Relaxed structures: Pm-3m PdCu3(100) on I4mm BaSrTi2O6(110) [perovskite (100)]

5 cells of PdCu3(100) on 2 of BaSrTi2O6(110), with [02-1] along [1-10]; the film is strained by −3.3% and −3.8% in the plane and +4.1% along its normal. The learned potential PET-MAD placed the film on the substrate, for up to three pairs of terminations. DFT then relaxed up to 6 Å on each side of the interface, with the rest of the substrate held and the rest of the film rigid, and the same atoms of each slab alone.

The interface (10 Ba, 60 Cu, 60 O, 20 Pd, 10 Sr and 20 Ti atoms), relaxed in r2SCAN+rVV10:
180
Lattice="5.5627 5.5914 0 -5.6204 5.5914 0 0 0 48" pbc="T T F"
Ba -2.823 2.816 7.455
Ba 2.768 2.816 7.455
O -0.051 2.867 7.465
O -2.901 5.625 7.465
O 2.69 5.625 7.465
O -0.08 8.458 7.465
Sr 0 0.008 7.74
Sr -0.028 5.6 7.74
O 1.347 1.451 9.39
Ti -0.013 2.805 9.362
O -1.475 4.235 9.387
O 1.336 4.23 9.406
O 4.117 4.235 9.387
Ti -2.827 5.598 9.362
Ti 2.765 5.598 9.362
O -1.474 7.025 9.373
O 1.318 7.042 9.39
O 4.118 7.025 9.373
Ti -0.042 8.396 9.362
O 1.307 9.822 9.406
Ba -0.02 0.023 11.419
Sr -2.814 2.807 11.415
O -0.078 2.838 11.393
Sr 2.778 2.807 11.415
Ba -0.049 5.615 11.419
O -2.868 5.651 11.392
O 2.723 5.651 11.392
O -0.107 8.43 11.393
O -1.458 1.45 13.343
O 1.331 1.457 13.348
Ti -0.013 2.794 13.348
O -1.479 4.253 13.348
O 4.112 4.253 13.348
Ti -2.823 5.59 13.348
Ti 2.768 5.59 13.348
O -1.487 7.042 13.343
O 1.302 7.048 13.348
Ti -0.042 8.386 13.348
O -4.268 4.246 13.354
O 1.324 4.246 13.354
Sr -0.007 0.007 15.32
Ba -2.834 2.819 15.32
Ba 2.758 2.819 15.32
O -0.063 2.852 15.32
O -2.881 5.64 15.32
Sr -0.036 5.598 15.32
O 2.711 5.64 15.32
O -0.092 8.443 15.32
O -1.458 1.45 17.297
O 1.331 1.457 17.292
Ti -0.013 2.794 17.292
O -4.268 4.246 17.287
O 1.324 4.246 17.287
O -1.479 4.253 17.292
O 4.112 4.253 17.292
Ti -2.823 5.59 17.292
Ti 2.768 5.59 17.292
O -1.487 7.042 17.297
O 1.302 7.048 17.292
Ti -0.042 8.386 17.292
Ba -0.024 0.024 19.264
Sr -2.817 2.803 19.264
O -0.071 2.844 19.264
Sr 2.774 2.803 19.264
O -2.874 5.647 19.264
Ba -0.053 5.615 19.264
O 2.718 5.647 19.264
O -0.099 8.436 19.264
O -1.435 1.442 21.24
O 1.346 1.48 21.235
Ti -0.028 2.784 21.21
O -1.491 4.24 21.227
O 4.098 4.242 21.228
O -4.274 4.265 21.244
O 1.318 4.267 21.248
Ti -2.837 5.577 21.209
Ti 2.756 5.577 21.199
O -1.463 7.035 21.236
O 1.319 7.068 21.238
Ti -0.057 8.374 21.211
Ba 2.745 2.813 23.212
O -0.066 2.879 23.23
O -2.865 5.646 23.196
Sr -0.054 5.582 23.204
O 2.73 5.641 23.211
Ba 2.717 8.412 23.208
O -0.096 8.47 23.226
Sr -0.064 11.17 23.205
O 1.154 1.294 25.149
Ti -0.052 2.753 25.143
Ti -2.834 5.573 25.109
Ti 2.763 5.572 25.088
Ti -0.063 8.337 25.14
O -1.626 1.639 25.242
O -4.091 4.121 25.213
O 1.526 4.115 25.238
O -1.3 4.464 25.18
O 4.303 4.491 25.19
O 1.123 6.864 25.157
O -1.629 7.217 25.219
Cu 2.057 3.901 27.201
Cu -3.627 4.02 27.206
Cu -1.221 4.885 27.198
Cu 4.486 4.971 27.185
Cu 0.997 6.327 27.179
Cu -4.485 6.416 27.184
Cu -2.119 7.269 27.196
Cu 3.38 7.383 27.195
Cu -0.059 2.855 27.635
Cu -0.09 8.446 27.633
Cu 2.728 5.647 28.936
Pd -2.867 5.648 29.077
Pd -0.624 1.083 29.194
Cu 1.622 2.281 29.244
Cu -1.734 3.425 29.247
Pd 0.515 4.623 29.199
Cu -0.65 6.77 29.247
Pd 1.68 7.857 29.193
Pd -1.852 9.028 29.196
Cu 0.479 10.116 29.254
Cu -0.055 2.852 31.077
Cu -3.404 3.976 31.096
Cu 2.158 3.99 31.112
Cu -1.194 5.102 31.098
Cu 4.39 5.073 31.114
Cu -4.539 6.195 31.098
Cu 1.062 6.224 31.115
Cu -2.329 7.32 31.096
Cu 3.293 7.307 31.11
Cu -0.085 8.442 31.081
Pd -0.606 1.175 33.005
Cu 1.625 2.293 33.005
Cu -1.736 3.412 33.005
Pd 0.495 4.53 33.005
Pd -2.866 5.648 33.005
Cu 2.725 5.648 33.005
Cu -0.635 6.766 33.005
Pd 1.596 7.885 33.005
Pd -1.765 9.003 33.005
Cu 0.466 10.121 33.005
Cu -0.056 2.852 34.914
Cu -3.416 3.971 34.914
Cu 2.175 3.971 34.914
Cu -1.186 5.089 34.914
Cu 4.406 5.089 34.914
Cu -4.546 6.207 34.914
Cu 1.045 6.207 34.914
Cu -2.316 7.326 34.914
Cu 3.276 7.326 34.914
Cu -0.085 8.444 34.914
Pd -0.606 1.175 36.796
Cu 1.624 2.293 36.788
Cu -1.737 3.412 36.788
Pd 0.495 4.53 36.796
Pd -2.866 5.648 36.796
Cu 2.725 5.648 36.788
Cu -0.636 6.766 36.788
Pd 1.596 7.885 36.796
Pd -1.765 9.003 36.796
Cu 0.465 10.121 36.788
Cu -0.058 2.853 38.692
Cu -3.419 3.971 38.692
Cu 2.172 3.971 38.692
Cu -1.188 5.09 38.692
Cu 4.404 5.09 38.692
Cu -4.549 6.208 38.692
Cu 1.043 6.208 38.692
Cu -2.318 7.326 38.692
Cu 3.273 7.326 38.692
Cu -0.087 8.445 38.692
Cu 1.622 2.294 40.447
Cu -1.738 3.412 40.447
Cu 2.723 5.648 40.447
Cu -0.637 6.767 40.447
Cu 0.463 10.122 40.447
Pd -0.609 1.176 40.625
Pd 0.492 4.531 40.625
Pd -2.869 5.649 40.625
Pd 1.593 7.885 40.625
Pd -1.768 9.004 40.625

The strained slab of Pm-3m PdCu3(100) alone (60 Cu and 20 Pd atoms), relaxed in r2SCAN+rVV10:
80
Lattice="5.5627 5.5914 0 -5.6204 5.5914 0 0 0 26.88" pbc="T T F"
Cu -0.048 2.851 6.783
Cu -3.409 3.969 6.783
Cu 2.183 3.969 6.785
Cu -1.178 5.088 6.785
Cu 4.414 5.088 6.783
Cu -4.538 6.206 6.785
Cu 1.053 6.206 6.783
Cu -2.308 7.324 6.783
Cu 3.284 7.324 6.785
Cu -0.077 8.442 6.785
Pd -0.598 1.174 8.638
Cu 1.633 2.292 8.639
Cu -1.728 3.41 8.64
Pd 0.503 4.528 8.638
Pd -2.858 5.647 8.638
Cu 2.733 5.647 8.639
Cu -0.627 6.765 8.639
Pd 1.604 7.883 8.638
Pd -1.757 9.002 8.638
Cu 0.474 10.12 8.639
Cu -0.047 2.851 10.548
Cu -3.408 3.97 10.548
Cu 2.184 3.969 10.548
Cu -1.177 5.088 10.548
Cu 4.415 5.088 10.548
Cu -4.538 6.206 10.548
Cu 1.054 6.206 10.548
Cu -2.307 7.324 10.548
Cu 3.285 7.324 10.548
Cu -0.076 8.443 10.548
Pd -0.597 1.174 12.45
Cu 1.634 2.292 12.45
Cu -1.727 3.41 12.45
Pd 0.504 4.529 12.45
Pd -2.857 5.647 12.45
Cu 2.735 5.647 12.45
Cu -0.626 6.765 12.45
Pd 1.605 7.884 12.45
Pd -1.756 9.002 12.45
Cu 0.475 10.12 12.45
Cu -0.047 2.851 14.358
Cu -3.407 3.97 14.358
Cu 2.184 3.97 14.358
Cu -1.176 5.088 14.358
Cu 4.415 5.088 14.358
Cu -4.537 6.206 14.358
Cu 1.054 6.206 14.358
Cu -2.306 7.324 14.358
Cu 3.285 7.324 14.358
Cu -0.075 8.443 14.358
Pd -0.597 1.174 16.241
Cu 1.633 2.292 16.232
Cu -1.727 3.41 16.232
Pd 0.504 4.529 16.241
Pd -2.856 5.647 16.241
Cu 2.734 5.647 16.232
Cu -0.626 6.765 16.232
Pd 1.605 7.884 16.241
Pd -1.755 9.002 16.241
Cu 0.475 10.12 16.232
Cu -0.049 2.852 18.137
Cu -3.41 3.97 18.137
Cu 2.182 3.97 18.136
Cu -1.179 5.089 18.136
Cu 4.413 5.089 18.137
Cu -4.54 6.207 18.136
Cu 1.052 6.207 18.137
Cu -2.309 7.325 18.137
Cu 3.283 7.325 18.136
Cu -0.078 8.444 18.136
Cu 1.631 2.292 19.891
Cu -1.729 3.411 19.891
Cu 2.732 5.647 19.891
Cu -0.628 6.766 19.891
Cu 0.473 10.12 19.891
Pd -0.6 1.175 20.069
Pd 0.501 4.529 20.069
Pd -2.86 5.648 20.069
Pd 1.602 7.884 20.069
Pd -1.759 9.003 20.069

The interface (10 Ba, 60 Cu, 60 O, 20 Pd, 10 Sr and 20 Ti atoms), relaxed in r2SCAN+rVV10:
180
Lattice="5.5627 5.5914 0 -5.6204 5.5914 0 0 0 48" pbc="T T F"
Ba -2.823 2.816 7.449
Ba 2.768 2.816 7.449
O -0.051 2.867 7.459
O -2.901 5.625 7.459
O 2.69 5.625 7.459
O -0.08 8.458 7.459
Sr 0 0.008 7.734
Sr -0.028 5.6 7.734
O 1.347 1.451 9.384
Ti -0.013 2.805 9.356
O -1.475 4.235 9.381
O 1.336 4.23 9.4
O 4.117 4.235 9.381
Ti -2.827 5.598 9.357
Ti 2.765 5.598 9.357
O -1.474 7.025 9.368
O 1.318 7.042 9.384
O 4.118 7.025 9.368
Ti -0.042 8.396 9.356
O 1.307 9.822 9.4
Ba -0.02 0.023 11.414
Sr -2.814 2.807 11.409
O -0.078 2.838 11.387
Sr 2.778 2.807 11.409
Ba -0.049 5.615 11.414
O -2.868 5.651 11.387
O 2.723 5.651 11.387
O -0.107 8.43 11.387
O -1.458 1.45 13.338
O 1.331 1.457 13.343
Ti -0.013 2.794 13.343
O -4.268 4.246 13.348
O 1.324 4.246 13.348
O -1.479 4.253 13.343
O 4.112 4.253 13.343
Ti -2.823 5.59 13.343
Ti 2.768 5.59 13.343
O -1.487 7.042 13.338
O 1.302 7.048 13.343
Ti -0.042 8.386 13.343
Sr -0.007 0.007 15.315
Ba -2.834 2.819 15.315
Ba 2.758 2.819 15.315
O -0.063 2.852 15.315
O -2.881 5.64 15.315
Sr -0.036 5.598 15.315
O 2.711 5.64 15.315
O -0.092 8.443 15.315
O -1.458 1.45 17.291
O 1.331 1.457 17.286
Ti -0.013 2.794 17.286
O -4.268 4.246 17.281
O 1.324 4.246 17.281
O -1.479 4.253 17.286
O 4.112 4.253 17.286
Ti -2.823 5.59 17.286
Ti 2.768 5.59 17.286
O -1.487 7.042 17.291
O 1.302 7.048 17.286
Ti -0.042 8.386 17.286
Ba -0.024 0.024 19.258
Sr -2.817 2.803 19.258
O -0.071 2.844 19.258
Sr 2.774 2.803 19.258
O -2.874 5.647 19.258
Ba -0.053 5.615 19.258
O 2.718 5.647 19.258
O -0.099 8.436 19.258
O -1.433 1.452 21.228
O 1.34 1.484 21.231
Ti -0.031 2.771 21.215
O -1.494 4.245 21.209
O 4.097 4.25 21.215
O -4.27 4.27 21.235
O 1.321 4.271 21.235
Ti -2.831 5.564 21.211
Ti 2.75 5.564 21.21
O -1.467 7.041 21.216
O 1.32 7.073 21.217
Ti -0.054 8.361 21.217
Ba 2.743 2.823 23.212
O -0.079 2.898 23.217
O -2.849 5.641 23.186
Sr -0.059 5.593 23.243
O 2.725 5.646 23.194
Ba 2.721 8.405 23.22
O -0.095 8.453 23.188
Sr -0.063 11.162 23.213
O 1.185 1.32 25.099
Ti -0.032 2.724 25.134
O -4.158 4.156 25.122
O 4.262 4.408 25.09
Ti -2.814 5.589 25.102
Ti 2.732 5.58 25.101
O 1.164 6.926 25.08
O -1.589 7.179 25.14
Ti -0.069 8.395 25.117
O -1.585 1.594 25.244
O 1.481 4.15 25.233
O -1.341 4.447 25.201
Pd -3.537 3.947 27.272
Cu 2.104 3.979 27.305
Cu -1.2 5.013 27.302
Pd 4.431 4.976 27.263
Cu -4.537 6.261 27.339
Pd 1.025 6.309 27.256
Pd -2.232 7.329 27.27
Cu 3.341 7.306 27.291
Pd -0.059 2.855 27.609
Cu -0.101 8.431 27.786
Cu -2.873 5.642 29.192
Cu 2.721 5.647 29.18
Cu -0.654 1.097 29.259
Cu 1.692 2.248 29.26
Cu -1.82 3.45 29.257
Cu 0.53 4.607 29.259
Cu -0.674 6.691 29.294
Cu 1.655 7.844 29.287
Cu -1.84 9.034 29.291
Cu 0.484 10.178 29.299
Pd -0.063 2.85 31.122
Cu -0.094 8.44 31.135
Pd -3.427 3.979 31.183
Cu 2.159 3.962 31.176
Cu -1.187 5.077 31.178
Pd 4.384 5.086 31.184
Cu -4.56 6.212 31.178
Pd 1.052 6.206 31.184
Pd -2.322 7.31 31.183
Cu 3.277 7.329 31.175
Cu -0.614 1.172 33.072
Cu 1.617 2.29 33.072
Cu -1.744 3.409 33.072
Cu 0.487 4.527 33.072
Cu -2.874 5.645 33.072
Cu 2.718 5.645 33.072
Cu -0.643 6.763 33.072
Cu 1.588 7.882 33.072
Cu -1.773 9 33.072
Cu 0.458 10.118 33.072
Pd -0.064 2.849 34.981
Pd -3.424 3.968 34.981
Cu 2.167 3.968 34.981
Cu -1.193 5.086 34.981
Pd 4.398 5.086 34.981
Cu -4.554 6.204 34.981
Pd 1.037 6.204 34.981
Pd -2.323 7.323 34.981
Cu 3.268 7.323 34.981
Cu -0.092 8.441 34.981
Cu -0.617 1.171 36.86
Cu 1.613 2.288 36.861
Cu -1.748 3.406 36.861
Cu 0.484 4.526 36.86
Cu -2.877 5.644 36.86
Cu 2.714 5.643 36.861
Cu -0.647 6.761 36.861
Cu 1.585 7.881 36.86
Cu -1.776 8.999 36.86
Cu 0.454 10.116 36.861
Pd -0.067 2.848 38.764
Pd -3.428 3.967 38.764
Cu 2.165 3.967 38.75
Cu -1.195 5.086 38.75
Pd 4.395 5.085 38.764
Cu -4.556 6.204 38.75
Pd 1.034 6.203 38.764
Pd -2.327 7.321 38.764
Cu 3.266 7.322 38.75
Cu -0.094 8.441 38.75
Cu -0.617 1.171 40.622
Cu 1.614 2.29 40.62
Cu -1.747 3.408 40.62
Cu 0.484 4.526 40.622
Cu -2.876 5.644 40.622
Cu 2.715 5.645 40.62
Cu -0.646 6.763 40.62
Cu 1.586 7.881 40.622
Cu -1.775 8.999 40.622
Cu 0.455 10.118 40.62

The strained slab of Pm-3m PdCu3(100) alone (60 Cu and 20 Pd atoms), relaxed in r2SCAN+rVV10:
80
Lattice="5.5627 5.5914 0 -5.6204 5.5914 0 0 0 26.88" pbc="T T F"
Pd -0.061 2.854 6.801
Pd -3.422 3.973 6.801
Pd 4.4 5.091 6.801
Pd 1.04 6.209 6.801
Pd -2.321 7.328 6.801
Cu 2.169 3.973 6.945
Cu -1.191 5.091 6.945
Cu -4.552 6.209 6.946
Cu 3.27 7.328 6.945
Cu -0.09 8.446 6.945
Cu -0.612 1.177 8.717
Cu 1.619 2.295 8.718
Cu -1.741 3.414 8.718
Cu 0.489 4.532 8.717
Cu -2.871 5.65 8.717
Cu 2.72 5.65 8.718
Cu -0.64 6.769 8.718
Cu 1.59 7.887 8.717
Cu -1.77 9.005 8.717
Cu 0.461 10.123 8.718
Pd -0.061 2.855 10.632
Pd -3.421 3.973 10.632
Cu 2.17 3.973 10.623
Cu -1.191 5.092 10.623
Pd 4.401 5.091 10.632
Cu -4.551 6.21 10.624
Pd 1.04 6.21 10.632
Pd -2.321 7.328 10.632
Cu 3.271 7.328 10.623
Cu -0.09 8.446 10.623
Cu -0.611 1.178 12.523
Cu 1.62 2.296 12.523
Cu -1.741 3.414 12.523
Cu 0.49 4.532 12.523
Cu -2.87 5.651 12.523
Cu 2.721 5.651 12.523
Cu -0.64 6.769 12.523
Cu 1.591 7.887 12.523
Cu -1.769 9.006 12.523
Cu 0.461 10.124 12.523
Pd -0.06 2.855 14.431
Pd -3.421 3.973 14.431
Cu 2.171 3.973 14.431
Cu -1.19 5.092 14.431
Pd 4.401 5.092 14.431
Cu -4.551 6.21 14.431
Pd 1.041 6.21 14.431
Pd -2.32 7.328 14.431
Cu 3.271 7.328 14.431
Cu -0.089 8.447 14.431
Cu -0.614 1.177 16.31
Cu 1.616 2.293 16.311
Cu -1.744 3.412 16.311
Cu 0.487 4.531 16.31
Cu -2.873 5.65 16.31
Cu 2.717 5.648 16.311
Cu -0.643 6.767 16.311
Cu 1.588 7.886 16.31
Cu -1.772 9.005 16.31
Cu 0.458 10.121 16.311
Pd -0.064 2.854 18.214
Pd -3.424 3.972 18.214
Cu 2.169 3.973 18.201
Cu -1.192 5.091 18.201
Pd 4.398 5.09 18.214
Cu -4.553 6.21 18.201
Pd 1.037 6.209 18.214
Pd -2.323 7.327 18.214
Cu 3.27 7.328 18.201
Cu -0.091 8.446 18.201
Cu -0.613 1.177 20.072
Cu 1.617 2.295 20.07
Cu -1.743 3.414 20.07
Cu 0.488 4.532 20.072
Cu -2.873 5.65 20.072
Cu 2.718 5.65 20.07
Cu -0.642 6.768 20.07
Cu 1.589 7.887 20.072
Cu -1.772 9.005 20.072
Cu 0.459 10.123 20.07

The interface (10 Ba, 60 Cu, 60 O, 20 Pd, 10 Sr and 20 Ti atoms), relaxed in r2SCAN+rVV10:
180
Lattice="5.5627 5.5914 0 -5.6204 5.5914 0 0 0 48" pbc="T T F"
O 1.283 1.476 7.17
O -1.562 4.243 7.176
O 1.266 4.208 7.158
O 4.03 4.243 7.176
O -1.569 7.025 7.163
O 4.023 7.025 7.163
O 1.254 7.067 7.17
O 1.237 9.8 7.158
Ti 0.057 2.826 7.274
Ti -2.761 5.622 7.276
Ti 2.831 5.622 7.276
Ti 0.028 8.417 7.274
Sr -2.791 2.828 8.998
Sr 2.8 2.828 8.998
Ba -0.007 0.033 9.077
O -0.091 2.837 9.133
O -2.889 5.633 9.135
Ba -0.036 5.625 9.077
O 2.703 5.633 9.135
O -0.119 8.428 9.133
O 1.296 1.448 11.118
Ti 0.034 2.813 11.127
O 1.292 4.233 11.116
O -1.503 4.256 11.107
O 4.089 4.256 11.107
Ti -2.775 5.61 11.127
Ti 2.817 5.61 11.127
O -1.517 7.027 11.101
O 1.267 7.039 11.118
O 4.075 7.027 11.101
Ti 0.005 8.404 11.127
O 1.263 9.825 11.116
Sr -0.007 0.007 13.072
Ba -2.834 2.819 13.072
Ba 2.758 2.819 13.072
O -0.063 2.852 13.072
O -2.881 5.64 13.072
Sr -0.036 5.598 13.072
O 2.711 5.64 13.072
O -0.092 8.443 13.072
O -1.458 1.45 15.049
O 1.331 1.457 15.044
Ti -0.013 2.794 15.044
O -4.268 4.246 15.039
O 1.324 4.246 15.039
O -1.479 4.253 15.044
O 4.112 4.253 15.044
Ti -2.823 5.59 15.044
Ti 2.768 5.59 15.044
O -1.487 7.042 15.049
O 1.302 7.048 15.044
Ti -0.042 8.386 15.044
Ba -0.024 0.024 17.016
Sr -2.817 2.803 17.016
O -0.071 2.844 17.016
Sr 2.774 2.803 17.016
O -2.874 5.647 17.016
Ba -0.053 5.615 17.016
O 2.718 5.647 17.016
O -0.099 8.436 17.016
O -1.458 1.45 18.983
O 1.331 1.457 18.988
Ti -0.013 2.794 18.988
O -4.268 4.246 18.993
O 1.324 4.246 18.993
O -1.479 4.253 18.988
O 4.112 4.253 18.988
Ti -2.823 5.59 18.988
Ti 2.768 5.59 18.988
O -1.487 7.042 18.983
O 1.302 7.048 18.988
Ti -0.042 8.386 18.988
Sr -0.016 0.031 20.935
Ba -2.831 2.825 20.933
Ba 2.747 2.824 20.933
O -2.879 5.638 20.934
Sr -0.044 5.594 20.935
O 2.712 5.639 20.932
O -0.058 2.846 20.962
O -0.087 8.439 20.97
O -1.436 1.446 22.928
O 1.336 1.449 22.934
Ti -0.041 2.821 22.948
O -1.454 4.233 22.935
O 1.328 4.227 22.934
O 4.139 4.232 22.939
O -1.465 7.041 22.938
O 1.303 7.044 22.938
Ti -0.067 8.409 22.9
O 1.299 9.816 22.944
Ti -2.849 5.617 22.986
Ti 2.747 5.614 22.982
Sr -2.818 2.813 24.69
Sr 2.727 2.835 24.688
O -2.865 5.645 24.832
O 2.725 5.646 24.824
Ba -0.026 0.07 24.868
O -0.062 2.834 24.946
Ba -0.067 5.589 24.868
O -0.093 8.427 24.95
Cu -0.09 8.431 26.801
Pd -0.062 2.84 27.33
Pd -3.493 3.889 27.686
Pd 4.456 4.979 27.721
Pd 0.983 6.298 27.724
Pd -2.251 7.387 27.688
Cu 2.136 4.025 27.786
Cu -1.256 5.061 27.841
Cu -4.488 6.216 27.844
Cu 3.303 7.251 27.788
Cu -0.579 1.186 29.533
Cu 1.596 2.33 29.531
Cu -1.72 3.357 29.531
Cu 0.455 4.499 29.532
Cu -2.872 5.638 29.589
Cu 2.719 5.638 29.582
Cu -0.642 6.784 29.593
Cu 1.584 7.885 29.595
Cu -1.766 8.985 29.594
Cu 0.46 10.085 29.592
Pd -0.062 2.843 31.472
Pd -3.414 3.958 31.485
Cu 2.166 3.966 31.469
Cu -1.193 5.079 31.465
Pd 4.402 5.085 31.48
Cu -4.551 6.199 31.465
Pd 1.036 6.193 31.48
Pd -2.331 7.32 31.485
Cu 3.273 7.313 31.469
Cu -0.091 8.435 31.486
Cu -0.613 1.166 33.378
Cu 1.618 2.284 33.378
Cu -1.743 3.403 33.378
Cu 0.488 4.521 33.378
Cu -2.872 5.639 33.378
Cu 2.719 5.639 33.378
Cu -0.642 6.758 33.378
Cu 1.589 7.876 33.378
Cu -1.771 8.994 33.378
Cu 0.459 10.112 33.378
Pd -0.062 2.844 35.286
Pd -3.423 3.962 35.286
Cu 2.169 3.962 35.286
Cu -1.192 5.08 35.286
Pd 4.399 5.08 35.286
Cu -4.553 6.199 35.286
Pd 1.039 6.198 35.286
Pd -2.322 7.317 35.286
Cu 3.27 7.317 35.286
Cu -0.091 8.435 35.286
Cu -0.616 1.165 37.166
Cu 1.614 2.282 37.167
Cu -1.746 3.4 37.167
Cu 0.485 4.52 37.166
Cu -2.875 5.638 37.166
Cu 2.715 5.637 37.167
Cu -0.645 6.755 37.167
Cu 1.586 7.875 37.166
Cu -1.774 8.993 37.166
Cu 0.456 10.11 37.167
Pd -0.066 2.842 39.069
Pd -3.426 3.961 39.069
Cu 2.167 3.962 39.056
Cu -1.194 5.08 39.056
Pd 4.396 5.079 39.069
Cu -4.555 6.198 39.056
Pd 1.035 6.197 39.069
Pd -2.325 7.316 39.069
Cu 3.268 7.317 39.056
Cu -0.093 8.435 39.056
Cu -0.615 1.165 40.928
Cu 1.615 2.284 40.926
Cu -1.745 3.402 40.926
Cu 0.486 4.52 40.928
Cu -2.875 5.639 40.928
Cu 2.716 5.639 40.926
Cu -0.644 6.757 40.926
Cu 1.587 7.875 40.928
Cu -1.774 8.993 40.928
Cu 0.457 10.112 40.926
